Relaxed point defects in Sr2Al6O11 (Pnnm)

Each is one defect in a periodic cell, named by the atoms that it adds and removes. Nearby atoms may have rearranged, and its site needn't be the most stable one. Unless it was free, the lattice is the bulk crystal's, which may come from another functional.

One interstitial Fe atom (Al48FeO88Sr16, charge +1, atomic moments summing to 3 μB), loosely relaxed in r2SCAN:
153
Lattice="-4.8827 0 8.404 4.8827 0 8.404 0 21.9361 0" pbc="T T T"
O -0.767 1.06 1.369
O 0.72 20.877 1.373
Al 0.546 6.253 1.696
Al -0.588 15.662 1.734
O -0.153 4.736 2.235
O 0.116 17.201 2.214
Al 0.082 9.328 2.698
Al -0.033 12.59 2.698
O 0.024 14.327 2.658
O 0.19 7.579 2.756
Al -0.022 21.93 2.8
O 1.556 1.068 2.861
O -1.601 20.892 2.874
Sr 0.564 3.023 4.148
O -0.857 0.994 4.197
O -2.177 4.443 4.219
O -0.826 9.728 4.194
Al -2.435 10.982 4.197
O 0.857 12.187 4.204
Sr 2.256 14.372 4.183
O 2.137 17.472 4.195
Sr -0.587 18.886 4.204
O 0.814 20.961 4.199
Al 2.422 21.934 4.198
Sr -2.272 7.637 4.288
O 1.543 1.072 5.514
O -1.598 20.898 5.537
Al -0.022 0.003 5.603
O -3.144 9.914 5.571
O 1.717 9.881 5.567
O 3.193 12.01 5.578
O -1.697 12.051 5.56
Al 0.042 9.366 5.715
Al -0.031 12.618 5.703
O 0.002 14.354 5.703
Al -1.786 4.669 5.891
Al 3 4.717 5.896
O -0.129 7.628 5.855
Al -3.026 17.244 5.937
Al 1.853 17.239 5.919
O -0.053 4.737 6.11
O 0.114 17.21 6.189
O 2.333 6.29 6.334
O -2.321 15.71 6.435
O 2.559 15.698 6.395
O -2.546 6.104 6.618
Al 0.604 6.279 6.66
Al -0.577 15.665 6.682
Al -2.413 1.621 6.927
Al 2.45 1.612 6.879
O 2.458 3.373 6.879
O -2.434 18.575 6.88
O 2.449 18.562 6.874
Al -2.498 20.308 6.902
Al 2.386 20.297 6.9
O -0.747 1.07 7.039
O -2.366 3.389 6.951
Al -2.428 11.008 7
Al 2.459 10.965 6.999
O 0.726 20.882 7.03
O 4.03 9.861 7.069
O -0.842 9.987 7.072
O -4.017 12.007 7.071
O 0.896 12.053 7.066
O -3.334 1.244 8.404
O 1.587 1.23 8.403
Sr 4.721 3.283 8.41
Sr 0.28 3.393 8.394
Fe -2.549 4.831 8.417
O 0.414 6.421 8.403
O -4.705 6.52 8.392
Sr -1.71 8.049 8.401
Sr 2.944 7.951 8.401
O -3.24 9.991 8.402
O 1.6 9.998 8.402
Al -4.865 10.94 8.402
Al 0.018 11.04 8.403
O 3.3 11.922 8.403
O -1.601 12.007 8.402
Sr -3.044 14.028 8.404
Sr 1.907 14.024 8.405
O -0.274 15.443 8.404
O 4.548 15.443 8.406
Sr -0.211 18.527 8.404
Sr 4.669 18.518 8.408
O -1.612 20.726 8.406
O 3.274 20.711 8.405
Al -0.02 21.926 8.404
Al 4.852 21.913 8.405
O 4.03 9.859 9.735
O -0.842 9.988 9.73
O -4.017 12.008 9.734
O 0.896 12.052 9.74
O -0.747 1.063 9.771
Al -2.428 11.008 9.805
Al 2.458 10.962 9.806
O 0.727 20.882 9.78
Al -2.416 1.6 9.889
Al 2.45 1.61 9.926
O -2.396 3.356 9.908
O 2.457 3.372 9.916
O -2.44 18.568 9.92
O 2.451 18.562 9.938
Al -2.498 20.302 9.909
Al 2.387 20.297 9.912
O -2.554 6.084 10.134
Al 0.597 6.278 10.146
Al -0.578 15.666 10.127
O -2.322 15.707 10.376
O 2.558 15.698 10.415
O 2.323 6.286 10.491
O 0.113 17.211 10.618
O -0.06 4.73 10.682
Al -1.792 4.665 10.902
Al 2.995 4.709 10.91
O -0.152 7.625 10.943
Al -3.026 17.242 10.874
Al 1.851 17.239 10.891
Al 0.036 9.363 11.088
Al -0.03 12.618 11.103
O 0.005 14.355 11.104
Al -0.022 -0.001 11.207
O -3.143 9.918 11.233
O 1.713 9.877 11.238
O 3.193 12.006 11.227
O -1.697 12.054 11.244
O 1.542 1.075 11.293
O -1.594 20.887 11.276
Sr -2.274 7.635 12.53
Al 2.424 0.008 12.614
O -0.861 0.993 12.611
Sr 0.551 3.023 12.643
O -2.182 4.496 12.582
O -0.828 9.731 12.609
Al -2.433 10.984 12.607
O 0.858 12.187 12.602
Sr 2.257 14.373 12.627
O 2.131 17.471 12.615
Sr -0.581 18.885 12.613
O 0.817 20.97 12.616
O -1.599 20.892 13.939
Al -0.021 0.001 14.012
O 1.558 1.093 13.952
O 0.173 7.579 14.041
Al 0.079 9.328 14.105
Al -0.032 12.594 14.109
O 0.028 14.33 14.152
O -0.146 4.726 14.567
O 0.116 17.204 14.601
Al 0.556 6.25 15.091
Al -0.587 15.663 15.078
O -0.767 1.061 15.441
O 0.721 20.883 15.435
